Relaxed point defects in LiP3H2 (Pna21)

Each is one defect in a periodic cell, named by the atoms that it adds and removes. Nearby atoms may have rearranged, and its site needn't be the most stable one. Unless it was free, the lattice is the bulk crystal's, which may come from another functional.

One Li vacancy (H32Li15P48, charge -1), loosely relaxed in r2SCAN:
95
Lattice="-7.8305 0 9.811 -7.8305 0 -9.811 -7.8305 -10.5186 0" pbc="T T T"
Li -10.771 -2.498 -8.073
Li -6.824 -0.152 -8.064
H -13.325 -6.969 -6.196
H -9.211 -0.717 -6.035
H -15.604 -8.66 -5.833
H -11.71 -4.401 -5.758
H -7.812 -3.463 -5.818
P -10.061 -7.085 -5.663
P -10.044 -1.813 -5.656
P -14.06 -5.876 -5.64
P -6.133 -0.833 -5.646
P -12.367 -10.192 -4.639
P -16.236 -8.205 -4.645
P -12.363 -4.906 -4.602
P -8.459 -2.992 -4.644
P -14.818 -6.822 -3.779
P -10.943 -6.336 -3.801
P -7.025 -1.607 -3.796
P -10.936 -1.028 -3.811
Li -16.624 -10.339 -3.176
Li -12.727 -8.067 -3.169
Li -12.709 -2.792 -3.152
Li -16.628 -5.103 -3.145
Li -8.833 -5.112 -3.12
Li -4.913 -2.834 -3.06
H -10.428 -3.343 -1.163
H -22.1 -9.879 -1.13
H -14.25 -9.81 -1.113
H -18.171 -8.612 -1.127
H -10.335 -8.596 -1.119
H -14.266 -4.512 -1.144
H -6.423 -4.641 -1.002
H -15.68 -7.076 -0.917
H -7.835 -7.066 -0.874
H -11.803 -6.044 -0.947
H -15.67 -1.783 -0.916
H -7.778 -1.847 -0.902
H -11.744 -0.836 -0.946
H -3.95 -0.805 -0.913
P -17.341 -9.715 -0.759
P -21.299 -8.75 -0.776
P -17.33 -4.427 -0.757
P -9.514 -9.703 -0.743
P -13.43 -8.701 -0.74
P -9.554 -4.401 -0.749
P -13.432 -3.421 -0.748
P -5.598 -3.534 -0.635
P -11.134 -5.605 0.226
P -11.111 -0.368 0.235
P -15.04 -7.546 0.26
P -7.161 -7.537 0.288
P -18.913 -5.596 0.29
P -15.024 -2.254 0.257
P -7.219 -2.344 0.307
P -3.288 -0.35 0.259
P -20.361 -9.487 1.066
P -12.536 -9.469 1.113
P -16.456 -8.955 1.102
P -8.606 -8.943 1.107
P -12.557 -4.215 1.101
P -16.445 -3.655 1.097
P -8.697 -3.676 1.125
P -4.692 -4.291 1.206
Li -18.594 -7.724 1.727
Li -10.712 -7.711 1.728
Li -14.679 -5.416 1.741
Li -10.767 -2.454 1.724
Li -6.837 -0.201 1.722
H -13.141 -7.166 3.772
H -17.074 -5.977 3.768
H -9.205 -5.953 3.784
H -13.143 -1.938 3.781
H -5.305 -1.918 3.763
H -9.248 -0.72 3.776
H -19.549 -9.714 4.003
H -11.726 -9.694 3.972
H -15.627 -8.706 3.977
H -11.716 -4.429 4.006
H -7.816 -3.457 3.953
P -6.132 -0.82 4.148
P -10.024 -7.06 4.16
P -13.963 -6.064 4.158
P -10.065 -1.828 4.154
P -12.368 -10.164 5.147
P -16.282 -8.24 5.148
P -8.455 -2.995 5.133
P -12.36 -4.912 5.176
P -14.863 -6.844 6.003
P -10.935 -6.31 6.016
P -7.03 -1.603 5.992
P -10.948 -1.073 6.018
Li -16.649 -10.365 6.656
Li -12.734 -8.056 6.666
H -10.33 -3.327 8.68
H -11.728 -6.084 8.933

One P vacancy (H32Li16P47, charge +1), loosely relaxed in r2SCAN:
95
Lattice="-7.8305 0 9.811 -7.8305 0 -9.811 -7.8305 -10.5186 0" pbc="T T T"
Li -10.74 -2.439 -8.045
H -9.289 -5.921 -6.065
H -13.176 -7.188 -6.003
H -9.206 -0.704 -5.964
H -15.586 -8.703 -5.79
H -11.727 -4.462 -5.794
H -7.797 -3.44 -5.805
P -10.085 -7.051 -5.702
P -13.974 -6.081 -5.587
P -10.048 -1.808 -5.627
P -6.137 -0.887 -5.562
P -12.372 -10.201 -4.61
P -16.249 -8.278 -4.609
P -12.357 -4.924 -4.608
P -8.472 -3.011 -4.632
P -10.936 -6.345 -3.805
P -10.965 -1.069 -3.778
P -14.866 -6.855 -3.74
P -7.064 -1.63 -3.727
Li -12.729 -8.071 -3.168
Li -8.817 -5.132 -3.164
Li -12.749 -2.812 -3.155
Li -16.678 -10.38 -3.119
Li -16.701 -5.143 -3.144
Li -4.905 -2.827 -3.146
H -10.227 -8.219 -1.273
H -10.333 -3.363 -1.187
H -14.168 -9.87 -1.109
P -9.391 -9.35 -1.093
H -18.178 -8.506 -1.079
H -14.277 -4.61 -1.127
H -6.458 -4.514 -1.119
H -22.146 -10.323 -0.978
H -7.869 -1.768 -0.959
H -15.634 -7.117 -0.918
H -11.764 -6.07 -0.905
H -15.775 -1.87 -0.94
H -11.842 -0.752 -0.932
H -3.462 -0.724 -0.892
P -13.385 -8.731 -0.755
P -13.487 -3.477 -0.766
P -17.403 -9.656 -0.742
P -21.644 -9.014 -0.715
P -17.417 -4.495 -0.745
P -9.513 -4.445 -0.742
P -5.634 -3.41 -0.743
H -8.018 -7.12 -0.374
P -15.118 -2.347 0.225
P -7.232 -2.225 0.224
P -11.199 -0.29 0.247
P -2.892 -0.068 0.234
P -7.926 -8.387 0.273
P -15.002 -7.586 0.264
P -19.041 -5.623 0.252
P -11.128 -5.575 0.265
P -20.494 -9.463 1.129
P -12.377 -9.464 1.057
P -16.45 -8.961 1.114
P -12.57 -4.192 1.097
P -4.748 -4.175 1.114
P -16.51 -3.744 1.109
P -8.678 -3.587 1.097
Li -18.627 -7.726 1.71
Li -14.683 -5.449 1.748
Li -10.813 -2.404 1.74
Li -6.762 -0.169 1.716
Li -14.465 -0.471 1.835
Li -11.127 -7.502 1.964
Li -6.894 -5.1 2.024
H -15.622 -8.603 3.809
H -13.141 -7.195 3.772
H -5.287 -1.966 3.78
H -9.251 -0.735 3.793
H -9.22 -5.958 3.918
H -13.134 -1.996 3.9
H -19.574 -9.763 4.006
H -11.738 -9.701 4.029
H -7.842 -3.475 3.967
P -13.954 -6.077 4.148
H -11.647 -4.508 4.051
P -6.125 -0.865 4.137
P -10.023 -7.098 4.226
P -10.079 -1.838 4.169
P -16.279 -8.233 5.012
P -12.396 -10.204 5.182
P -12.353 -4.96 5.2
P -8.48 -3.02 5.152
P -14.89 -6.871 5.97
P -7.046 -1.621 5.983
P -10.946 -1.083 6.04
P -10.996 -6.413 6.072
Li -16.648 -10.342 6.418
Li -12.887 -8.16 6.71
H -10.38 -3.37 8.685
H -11.886 -6.044 8.888

One P vacancy (H32Li16P47, charge -1), loosely relaxed in r2SCAN:
95
Lattice="-7.8305 0 9.811 -7.8305 0 -9.811 -7.8305 -10.5186 0" pbc="T T T"
Li -6.852 -0.188 -8.053
Li -10.75 -2.432 -7.991
H -13.133 -7.224 -5.982
H -9.176 -0.73 -5.934
H -15.634 -8.72 -5.802
H -11.744 -4.44 -5.78
H -7.735 -3.5 -5.778
P -10.025 -7.086 -5.656
P -6.117 -0.906 -5.667
P -13.96 -6.12 -5.604
P -10.01 -1.831 -5.577
P -12.312 -10.249 -4.749
P -16.295 -8.284 -4.623
P -12.373 -4.927 -4.604
P -8.405 -3.03 -4.617
P -14.866 -6.89 -3.752
P -10.919 -6.329 -3.797
P -6.984 -1.611 -3.779
P -10.987 -1.106 -3.747
Li -12.723 -8.098 -3.481
Li -16.699 -10.45 -3.171
Li -16.65 -5.099 -3.129
Li -8.779 -5.123 -3.132
Li -12.742 -2.779 -3.142
Li -4.868 -2.811 -3.117
H -18.194 -8.679 -1.13
H -10.305 -8.608 -1.097
H -14.281 -4.58 -1.102
H -6.415 -4.562 -1.084
H -10.334 -3.335 -1.117
H -7.843 -7.069 -0.906
H -11.748 -6.103 -0.908
H -15.67 -1.825 -0.914
H -7.832 -1.817 -0.885
H -11.83 -0.891 -0.924
H -3.953 -0.687 -0.918
P -21.255 -8.705 -0.774
P -17.388 -9.794 -0.749
P -9.499 -9.724 -0.719
H -14.481 -8.005 -0.687
H -16.248 -6.889 -0.685
P -17.383 -4.399 -0.731
P -9.52 -4.444 -0.737
P -13.448 -3.479 -0.737
P -5.596 -3.457 -0.7
P -11.171 -0.424 0.244
P -7.175 -7.539 0.256
P -15.341 -7.423 0.269
P -18.94 -5.619 0.278
P -11.105 -5.632 0.267
P -15.03 -2.287 0.266
P -7.192 -2.277 0.296
P -3.287 -0.351 0.29
P -20.398 -9.511 1.083
P -16.498 -9.045 1.114
P -8.597 -8.932 1.116
P -12.548 -4.25 1.114
P -16.469 -3.664 1.122
P -8.618 -3.694 1.12
P -12.455 -9.407 1.156
P -4.698 -4.228 1.151
Li -6.754 -0.123 1.749
Li -18.597 -7.8 1.757
Li -10.703 -7.715 1.786
Li -14.695 -5.438 1.778
Li -6.83 -5.449 1.77
Li -10.761 -2.503 1.762
H -12.099 -9.782 2.491
H -13.104 -7.206 3.806
H -17.031 -5.981 3.78
H -13.145 -2.027 3.773
H -5.392 -1.91 3.785
H -9.179 -0.785 3.779
H -19.491 -9.858 3.863
H -9.167 -5.951 3.889
H -15.628 -8.756 4
H -11.703 -4.455 4.03
H -7.722 -3.456 4.017
P -10.022 -7.056 4.195
P -13.937 -6.107 4.179
P -10.001 -1.889 4.16
P -6.074 -0.736 4.237
P -12.206 -10.143 5.047
P -16.271 -8.27 5.168
P -12.355 -4.927 5.2
P -8.397 -3.025 5.19
P -14.837 -6.889 6.024
P -7.019 -1.579 6.046
P -10.903 -1.087 5.994
P -10.939 -6.329 6.052
Li -12.693 -8.205 6.54
Li -16.615 -10.378 6.684
H -14.263 -9.79 8.64
H -10.4 -3.297 8.751
H -11.771 -6.077 8.919

One P vacancy (H32Li16P47, charge -3), loosely relaxed in r2SCAN:
95
Lattice="-7.8305 0 9.811 -7.8305 0 -9.811 -7.8305 -10.5186 0" pbc="T T T"
Li -6.845 -0.118 -8.067
H -9.247 -0.85 -6.034
H -7.94 -3.641 -5.941
H -13.158 -7.303 -5.849
H -11.697 -4.498 -5.755
P -6.092 -0.956 -5.75
H -15.515 -8.762 -5.598
P -10.024 -7.08 -5.634
P -10.094 -1.912 -5.597
P -13.932 -6.146 -5.546
P -12.437 -10.221 -4.678
P -8.477 -3.145 -4.725
P -12.308 -4.989 -4.57
P -16.232 -8.273 -4.473
P -6.96 -1.835 -3.948
P -10.893 -6.385 -3.75
P -14.888 -6.778 -3.679
P -10.816 -1.127 -3.683
Li -8.792 -5.18 -3.158
Li -4.805 -2.841 -3.173
Li -16.68 -5.036 -3.062
Li -12.685 -2.824 -3.133
Li -16.009 -10.456 -2.671
Li -13.972 -8.4 -1.911
H -14.393 -10.109 -1.637
H -3.924 -0.223 -1.433
H -8.044 -2.203 -1.25
H -6.414 -4.67 -1.157
H -10.395 -3.531 -1.162
H -18.251 -8.554 -1.071
H -10.234 -8.307 -1.136
H -14.288 -4.545 -1.056
P -9.442 -9.472 -0.909
H -15.619 -1.726 -0.933
H -7.79 -6.936 -0.82
H -11.894 -6.144 -0.812
P -5.659 -3.501 -0.83
H -11.798 -0.755 -0.833
P -17.377 -9.616 -0.669
P -21.223 -8.591 -0.684
P -9.585 -4.617 -0.71
P -17.425 -4.226 -0.694
P -13.442 -3.447 -0.71
H -16.252 -6.551 -0.562
P -3.175 -0.369 -0.222
P -15.185 -7.297 0.041
P -7.344 -2.309 -0.016
Li -14.357 -10.245 0.305
P -7.173 -7.472 0.342
P -18.957 -5.463 0.328
P -15.012 -2.2 0.26
P -11.125 -0.282 0.327
P -11.216 -5.706 0.355
P -8.651 -3.7 1.049
P -8.618 -8.917 1.052
P -16.373 -8.814 1.093
P -4.793 -4.098 1.097
P -16.508 -3.474 1.144
P -20.379 -9.393 1.171
P -12.564 -4.202 1.155
P -12.123 -10.165 1.442
Li -18.5 -7.695 1.74
Li -14.795 -5.408 1.667
Li -10.734 -2.45 1.727
Li -3.286 -2.006 1.738
Li -10.862 -8.07 1.825
Li -6.819 -5.385 1.851
H -13.05 -1.997 3.613
H -13.136 -7.171 3.687
H -9.143 -0.703 3.734
H -9.187 -6.125 3.77
H -17.031 -5.976 3.786
H -5.347 -1.844 3.813
H -15.599 -8.678 3.864
H -11.659 -4.488 3.947
H -19.624 -9.719 3.969
H -7.734 -3.442 4.028
P -13.94 -6.074 4.122
P -9.977 -1.796 4.115
H -11.631 -9.761 4.168
P -10.004 -7.215 4.2
P -6.096 -0.717 4.265
P -16.226 -8.277 5.071
P -12.307 -4.949 5.122
P -8.412 -2.961 5.179
P -12.267 -10.238 5.349
P -10.923 -1.044 5.942
P -14.8 -6.908 5.965
P -10.907 -6.335 6.002
P -7.001 -1.596 6.084
Li -16.628 -10.329 6.603
Li -12.665 -8.082 6.697
H -14.221 -9.677 8.708
H -10.441 -3.104 8.83
H -11.741 -5.994 8.973

One P vacancy (H32Li16P47, charge -2, atomic moments summing to 0.4 μB), loosely relaxed in r2SCAN:
95
Lattice="-7.8305 0 9.811 -7.8305 0 -9.811 -7.8305 -10.5186 0" pbc="T T T"
Li -10.829 -2.309 -8.165
Li -6.839 -0.146 -8.015
H -9.228 -5.987 -5.952
H -7.964 -3.608 -6.049
H -9.221 -0.772 -6.048
H -13.142 -7.288 -5.86
H -11.842 -9.622 -5.664
H -11.671 -4.533 -5.713
P -10.092 -1.842 -5.672
P -6.099 -0.919 -5.678
H -15.544 -8.757 -5.626
P -10.039 -7.104 -5.572
P -13.928 -6.147 -5.524
P -8.511 -3.142 -4.826
P -12.478 -10.197 -4.53
P -16.24 -8.282 -4.481
P -12.306 -5 -4.53
P -7.017 -1.875 -3.942
P -14.862 -6.827 -3.66
P -10.915 -6.413 -3.687
P -10.823 -1.107 -3.741
Li -8.81 -5.16 -3.186
Li -4.843 -2.879 -3.215
Li -16.631 -5.027 -3.149
Li -12.671 -2.813 -3.145
Li -16.146 -10.472 -2.773
Li -13.711 -8.59 -2.128
H -14.516 -10.148 -1.831
H -7.971 -2.215 -1.285
H -6.397 -4.719 -1.164
H -10.37 -3.469 -1.164
H -18.311 -8.563 -1.128
H -10.19 -8.446 -1.115
H -14.246 -4.563 -1.058
H -3.921 -0.583 -1.102
H -15.944 -6.942 -0.897
P -5.628 -3.556 -0.86
H -15.609 -1.76 -0.94
H -7.869 -6.976 -0.779
H -11.837 -6.145 -0.809
H -11.877 -0.741 -0.836
P -17.449 -9.629 -0.705
P -9.469 -9.618 -0.736
P -9.551 -4.554 -0.726
P -17.376 -4.365 -0.742
P -13.415 -3.454 -0.71
P -21.263 -8.588 -0.642
Li -14.588 -10.178 0.034
P -7.276 -2.315 -0.049
P -15.064 -7.448 0.108
P -3.351 -0.2 0.147
P -11.157 -5.661 0.338
P -18.934 -5.554 0.309
P -15.005 -2.237 0.253
P -11.177 -0.282 0.312
P -7.217 -7.472 0.381
P -8.613 -3.656 1.041
P -12.514 -9.406 1.117
P -16.46 -8.852 1.073
P -4.747 -4.15 1.061
P -16.48 -3.573 1.094
P -20.406 -9.398 1.204
P -8.616 -8.925 1.163
P -12.533 -4.198 1.157
Li -14.744 -5.464 1.659
Li -10.708 -2.418 1.748
Li -10.77 -7.799 1.846
Li -18.542 -7.702 1.805
Li -6.818 -5.365 1.872
H -13.132 -7.207 3.718
H -13.013 -1.92 3.684
H -5.39 -1.665 3.698
H -9.138 -6.082 3.816
H -9.195 -0.595 3.822
H -11.668 -4.506 3.908
H -15.621 -8.73 3.971
H -7.745 -3.332 3.971
P -13.94 -6.103 4.125
H -11.61 -9.629 4.193
P -9.982 -7.158 4.228
P -9.999 -1.721 4.171
P -6.117 -0.569 4.257
P -12.317 -4.939 5.094
P -16.238 -8.274 5.164
P -8.387 -2.893 5.159
P -12.247 -10.167 5.344
P -14.796 -6.884 5.998
P -10.903 -6.288 6.015
P -10.953 -1.042 6.028
P -6.956 -1.545 6.056
Li -16.635 -10.359 6.693
Li -12.655 -8.037 6.747
H -14.247 -9.681 8.74
H -10.406 -3.282 8.714
H -11.735 -6.079 8.961

One H vacancy (H31Li16P48, charge +1), loosely relaxed in r2SCAN:
95
Lattice="-7.8305 0 9.811 -7.8305 0 -9.811 -7.8305 -10.5186 0" pbc="T T T"
Li -10.811 -2.436 -8.074
Li -6.853 -0.161 -8.076
H -13.157 -7.204 -6.034
H -9.246 -0.728 -6.011
H -15.606 -8.633 -5.931
H -7.839 -3.476 -5.855
H -11.659 -4.496 -5.796
P -9.988 -7.104 -5.651
P -6.14 -0.906 -5.704
P -13.954 -6.078 -5.65
P -10.073 -1.833 -5.643
P -12.37 -10.245 -4.734
P -16.265 -8.241 -4.736
P -8.476 -3.024 -4.668
P -12.331 -4.959 -4.634
P -14.865 -6.865 -3.812
P -10.952 -6.415 -3.798
P -7.037 -1.629 -3.836
P -10.923 -1.099 -3.756
Li -16.636 -10.354 -3.311
Li -12.816 -8.181 -3.307
Li -16.646 -5.11 -3.167
Li -8.844 -5.137 -3.153
Li -12.723 -2.833 -3.151
Li -4.905 -2.816 -3.171
H -22.074 -9.838 -1.124
H -10.428 -8.545 -1.083
H -6.435 -4.599 -1.143
H -14.26 -4.493 -1.123
H -10.367 -3.321 -1.131
H -15.598 -6.978 -0.981
H -15.679 -1.756 -0.969
P -17.345 -9.559 -0.931
H -18.018 -8.31 -0.92
H -7.897 -7.095 -0.924
H -11.861 -6.005 -0.931
H -7.845 -1.815 -0.928
H -11.657 -0.759 -0.934
H -4.155 -0.65 -0.904
P -21.294 -8.7 -0.756
P -17.34 -4.407 -0.764
P -9.565 -4.443 -0.762
P -5.614 -3.49 -0.772
P -9.624 -9.674 -0.744
P -13.442 -3.386 -0.74
P -13.911 -8.983 -0.347
P -18.927 -5.595 0.224
P -11.185 -5.577 0.243
P -7.209 -2.33 0.233
P -15.052 -2.21 0.221
P -11.02 -0.238 0.224
P -7.254 -7.562 0.253
P -15.02 -7.207 0.296
P -3.399 -0.322 0.251
P -15.909 -9.165 0.703
P -20.347 -9.455 1.077
P -8.684 -8.951 1.107
P -4.719 -4.239 1.089
P -12.556 -4.142 1.119
P -8.648 -3.697 1.091
P -16.494 -3.576 1.083
P -12.556 -9.438 1.288
Li -6.862 -5.444 1.74
Li -10.759 -7.639 1.755
Li -10.726 -2.431 1.75
Li -18.922 -7.554 1.898
Li -14.707 -5.183 1.929
Li -6.625 -0.44 1.863
H -13.158 -2.024 3.745
H -13.145 -7.19 3.789
H -17.009 -5.972 3.844
H -9.235 -5.917 3.804
H -9.166 -0.723 3.825
H -19.543 -9.807 3.897
H -5.282 -1.98 3.938
H -15.56 -8.733 4.003
H -11.693 -4.467 4.01
H -7.737 -3.433 4.018
H -11.73 -9.736 4.063
P -10.046 -7.041 4.151
P -13.947 -6.08 4.192
P -10.008 -1.828 4.16
P -6.115 -0.87 4.282
P -16.23 -8.28 5.17
P -12.344 -4.919 5.188
P -8.438 -3.014 5.18
P -12.351 -10.2 5.252
P -14.85 -6.856 6.034
P -10.932 -6.334 6.024
P -10.949 -1.079 5.994
P -7.055 -1.622 6.105
Li -16.685 -10.371 6.683
Li -12.725 -8.059 6.665
H -10.363 -3.339 8.636
H -11.733 -6.067 8.857

One H vacancy (H31Li16P48, charge -1), loosely relaxed in r2SCAN:
95
Lattice="-7.8305 0 9.811 -7.8305 0 -9.811 -7.8305 -10.5186 0" pbc="T T T"
Li -10.766 -2.463 -8.07
Li -6.836 -0.108 -8.089
H -13.148 -7.167 -6.054
H -9.218 -0.73 -6.03
H -15.636 -8.704 -5.849
H -11.713 -4.437 -5.826
H -7.806 -3.466 -5.8
P -13.97 -6.063 -5.674
P -6.139 -0.815 -5.651
P -10.034 -7.074 -5.631
P -10.045 -1.829 -5.643
P -16.274 -8.247 -4.665
P -12.368 -4.909 -4.658
P -12.365 -10.177 -4.645
P -8.452 -2.997 -4.626
P -14.854 -6.847 -3.818
P -10.947 -6.301 -3.794
P -7.027 -1.592 -3.794
P -10.943 -1.049 -3.799
Li -16.652 -5.102 -3.163
Li -12.736 -2.794 -3.157
Li -4.896 -2.807 -3.155
Li -16.645 -10.353 -3.15
Li -12.727 -8.056 -3.149
Li -8.778 -5.157 -3.061
H -22.006 -9.838 -1.133
H -14.268 -9.8 -1.117
H -18.191 -8.601 -1.116
H -6.435 -4.571 -1.092
H -14.269 -4.549 -1.125
H -10.381 -8.57 -1.045
H -10.377 -3.29 -1.043
H -15.695 -7.077 -0.923
H -11.756 -6.071 -0.926
H -15.69 -1.803 -0.903
H -7.868 -1.821 -0.894
H -11.789 -0.79 -0.905
H -3.98 -0.81 -0.895
P -17.367 -9.706 -0.741
P -9.546 -9.671 -0.684
P -21.31 -8.654 -0.732
P -13.441 -8.701 -0.727
P -17.362 -4.446 -0.742
P -9.535 -4.403 -0.733
P -5.615 -3.457 -0.733
P -13.445 -3.445 -0.745
P -7.321 -7.476 -0.01
P -15.05 -7.537 0.256
P -18.959 -5.614 0.269
P -11.112 -5.61 0.254
P -15.039 -2.278 0.266
P -7.211 -2.288 0.276
P -3.316 -0.356 0.277
P -11.146 -0.333 0.276
P -12.57 -9.473 1.132
P -20.38 -9.431 1.114
P -16.47 -8.933 1.109
P -8.562 -8.893 1.107
P -12.546 -4.22 1.101
P -4.72 -4.224 1.12
P -16.461 -3.681 1.11
P -8.623 -3.689 1.133
Li -6.854 -5.574 1.579
Li -10.702 -7.765 1.709
Li -14.668 -5.428 1.742
Li -10.751 -2.458 1.725
Li -18.598 -7.726 1.768
Li -6.854 -0.162 1.754
H -13.128 -7.18 3.741
H -17.047 -5.967 3.8
H -9.231 -5.984 3.768
H -13.15 -1.919 3.779
H -5.32 -1.91 3.79
H -9.226 -0.715 3.776
H -19.555 -9.707 3.989
H -11.719 -9.7 3.99
H -15.63 -8.701 3.999
H -11.691 -4.451 3.972
H -7.793 -3.443 3.99
P -13.953 -6.083 4.134
P -10.05 -7.089 4.151
P -10.048 -1.817 4.158
P -6.139 -0.804 4.173
P -12.355 -4.917 5.137
P -12.361 -10.162 5.169
P -16.26 -8.235 5.183
P -8.446 -2.978 5.161
P -14.82 -6.841 6.003
P -10.943 -6.315 6.001
P -7.037 -1.577 6.02
P -10.934 -1.048 6.013
Li -16.649 -10.314 6.743
Li -12.723 -8.062 6.725
H -10.352 -3.339 8.696
H -11.782 -6.093 8.913

One interstitial P atom (H32Li16P49, charge +1), relaxed in r2SCAN:
97
Lattice="-7.8305 0 9.811 -7.8305 0 -9.811 -7.8305 -10.5186 0" pbc="T T T"
Li -6.905 -0.208 -8.139
Li -10.796 -2.425 -8.039
H -9.061 -0.77 -6.084
H -13.044 -7.21 -5.963
H -15.598 -8.656 -5.936
H -11.692 -4.491 -5.761
H -7.661 -3.55 -5.813
P -5.967 -0.927 -5.754
P -9.893 -1.863 -5.691
P -10.05 -7.094 -5.59
P -13.906 -6.144 -5.557
P -12.098 -10.378 -4.796
P -16.253 -8.292 -4.73
P -8.309 -3.025 -4.662
P -12.338 -4.928 -4.574
P -6.871 -1.605 -3.869
P -14.815 -6.993 -3.757
P -10.743 -1.096 -3.831
P -10.911 -6.325 -3.722
Li -16.479 -10.365 -3.239
Li -12.644 -8.188 -3.181
Li -8.797 -5.075 -3.072
Li -4.903 -2.946 -3.061
Li -12.558 -2.761 -3.099
Li -16.574 -5.216 -3.009
H -11.877 -0.306 -1.504
H -14.579 -4.608 -1.419
H -18.058 -8.411 -1.269
H -14.255 -9.753 -1.102
H -10.401 -8.573 -1.112
H -15.881 -1.837 -0.985
P -17.306 -9.572 -0.92
H -15.721 -7.022 -0.859
H -11.663 -6.112 -0.893
H -6.672 -4.502 -0.85
P -13.675 -3.604 -0.947
H -4.041 -0.771 -0.908
P -9.597 -9.694 -0.75
P -21.35 -8.668 -0.753
H -7.909 -7.024 -0.841
P -13.461 -8.636 -0.701
P -17.509 -4.493 -0.696
H -10.395 -3.116 -0.682
H -8.071 -1.811 -0.733
P -5.796 -3.414 -0.55
P -9.641 -4.307 -0.482
P -11.177 -0.296 -0.27
P -15.154 -2.346 0.125
P -15.102 -7.532 0.314
P -7.263 -7.538 0.315
P -19.119 -5.602 0.345
P -3.365 -0.333 0.263
P -11.244 -5.587 0.357
P -7.318 -2.135 0.426
P -12.921 -4.354 0.942
P -20.352 -9.603 0.961
P -16.548 -8.966 1.045
P -12.568 -9.427 1.14
P -8.691 -8.96 1.111
P -16.556 -3.682 1.099
P -4.808 -4.165 1.261
P -8.587 -3.722 1.37
Li -12.159 -1.958 1.376
Li -18.66 -7.779 1.777
Li -10.792 -7.706 1.825
Li -14.889 -5.509 1.884
Li -6.809 -5.534 1.912
Li -6.85 -0.032 1.865
P -10.287 -3.02 2.566
H -13.066 -2.103 3.692
H -19.241 -9.952 3.849
H -17.043 -6.002 3.835
H -9.159 -5.936 3.822
H -8.789 -0.83 3.821
H -13.156 -7.271 3.858
H -5.201 -1.906 3.851
H -11.462 -9.678 3.999
H -15.649 -8.746 4.036
H -11.767 -4.456 4.069
P -10 -7.034 4.168
P -13.975 -6.165 4.235
P -9.47 -2.005 4.237
P -5.939 -0.736 4.206
H -7.228 -3.552 4.338
P -12.113 -10.146 5.17
P -16.31 -8.3 5.212
P -12.396 -4.979 5.236
P -7.959 -3.043 5.448
P -10.772 -1.375 5.854
P -10.898 -6.32 6.04
P -14.881 -6.92 6.084
P -6.766 -1.39 6.141
Li -16.632 -10.418 6.703
Li -12.677 -8.076 6.663
H -14.365 -9.733 8.621
H -10.466 -3.377 8.698
H -11.993 -6.024 8.998

One interstitial P atom (H32Li16P49, charge +3), loosely relaxed in r2SCAN:
97
Lattice="-7.8305 0 9.811 -7.8305 0 -9.811 -7.8305 -10.5186 0" pbc="T T T"
Li -10.9 -2.444 -8.14
Li -7.146 -0.28 -8.019
H -7.798 -3.321 -6.069
H -9.328 -0.651 -6.086
H -15.609 -8.641 -5.858
H -13.127 -7.368 -5.873
H -11.697 -4.607 -5.892
P -10.118 -1.803 -5.783
P -10.06 -7.158 -5.611
P -13.941 -6.229 -5.578
P -6.184 -0.807 -5.621
P -8.498 -3.001 -4.876
P -16.27 -8.279 -4.654
P -12.346 -4.993 -4.689
P -12.435 -10.155 -4.567
P -7.132 -1.664 -3.85
P -11.043 -1.161 -3.901
P -10.944 -6.368 -3.761
P -14.897 -6.877 -3.721
Li -8.837 -5.126 -3.573
Li -16.718 -10.422 -3.406
Li -12.884 -2.931 -3.351
Li -16.717 -5.145 -3.192
Li -4.951 -2.843 -3.196
Li -12.755 -8.031 -3.087
H -11.73 -0.275 -1.724
H -18.018 -8.396 -1.344
H -7.579 -1.535 -1.251
H -10.401 -8.583 -1.169
H -6.647 -4.406 -1.158
H -14.149 -9.605 -1.096
H -22.289 -10.147 -0.999
P -17.14 -9.474 -1.008
H -7.638 -7.205 -0.912
H -15.68 -6.934 -0.853
H -15.74 -1.937 -0.945
H -4.136 -0.652 -0.906
P -17.504 -4.538 -0.786
P -13.514 -3.529 -0.837
P -5.681 -3.437 -0.756
P -9.62 -9.698 -0.744
P -21.385 -9.075 -0.74
H -10.927 -5.52 -0.723
P -13.377 -8.493 -0.635
H -8.549 -4.707 -0.602
P -10.312 -2.311 -0.581
P -11.035 -0.205 -0.492
H -13.855 -4.848 -0.442
P -6.965 -1.824 -0.005
P -19.129 -5.673 0.218
P -7.127 -7.731 0.307
P -15.07 -7.445 0.323
P -15.138 -2.41 0.251
P -3.415 -0.296 0.266
P -11.883 -3.28 0.645
P -10.924 -5.288 0.682
P -8.76 -4.691 0.794
P -20.206 -9.865 0.97
P -16.51 -8.929 1.011
P -8.751 -8.904 1.114
P -4.85 -4.234 1.099
P -16.619 -3.741 1.066
P -8.842 -2.484 1.071
P -12.549 -9.352 1.202
Li -18.664 -7.797 1.738
Li -14.654 -10.5 1.818
Li -6.676 -5.758 1.863
Li -10.848 -7.723 1.962
Li -15.267 -5.603 2.086
Li -12.02 -1.543 2.457
H -5.422 -2.025 3.732
H -13.118 -7.257 3.804
H -17.088 -6.035 3.8
H -9.32 -0.656 3.842
H -11.827 -9.773 3.932
H -9.253 -5.939 3.934
H -7.98 -3.442 3.867
H -13.199 -1.958 3.891
H -15.611 -8.756 3.994
H -11.646 -4.553 4.04
H -19.604 -9.682 4.076
P -6.233 -0.914 4.114
P -10.054 -7.081 4.242
P -13.929 -6.147 4.183
P -10.176 -1.741 4.199
P -12.47 -10.254 5.102
P -8.606 -3.042 5.079
P -16.266 -8.315 5.176
P -12.352 -4.97 5.202
P -7.16 -1.679 5.949
P -14.862 -6.886 6.026
P -11.002 -6.415 6.101
P -11.032 -1.049 6.094
Li -12.803 -8.194 6.64
Li -16.695 -10.401 6.677
H -10.463 -3.415 8.632
H -11.974 -6.086 8.85
